Relaxed crystal structures

Tl2PbSiTe4 (I-42m), relaxed in r2SCAN+rVV10:
{"group": "I-42m", "cell": {"a": 8.335, "c": 7.618}, "sites": [["Tl", "4c", 0, 0.5, 0], ["Pb", "2a", 0, 0, 0], ["Si", "2b", 0, 0, 0.5], ["Te", "8i", 0.1762, 0.1762, 0.3067]]}

Tl2PbCdTe4 (I-42m), relaxed in r2SCAN+rVV10:
{"group": "I-42m", "cell": {"a": 8.489, "c": 7.259}, "sites": [["Tl", "4c", 0, 0.5, 0], ["Cd", "2a", 0, 0, 0], ["Pb", "2b", 0, 0, 0.5], ["Te", "8i", 0.1865, 0.1865, 0.2482]]}

Na2TlTaTe4 (I-42m), relaxed in r2SCAN+rVV10:
{"group": "I-42m", "cell": {"a": 7.831, "c": 8.562}, "sites": [["Na", "4c", 0, 0.5, 0], ["Tl", "2a", 0, 0, 0], ["Ta", "2b", 0, 0, 0.5], ["Te", "8i", 0.1915, 0.1915, 0.321]]}

Tl2LuYTe4 (I-42m), relaxed in r2SCAN+rVV10:
{"group": "I-42m", "cell": {"a": 8.431, "c": 7.727}, "sites": [["Tl", "4c", 0, 0.5, 0], ["Y", "2a", 0, 0, 0], ["Lu", "2b", 0, 0, 0.5], ["Te", "8i", 0.1864, 0.1864, 0.2575]]}

Tl2ScInTe4 (I-42m), relaxed in r2SCAN+rVV10:
{"group": "I-42m", "cell": {"a": 8.577, "c": 7.153}, "sites": [["Tl", "4c", 0, 0.5, 0], ["In", "2a", 0, 0, 0], ["Sc", "2b", 0, 0, 0.5], ["Te", "8i", 0.1792, 0.1792, 0.2506]]}
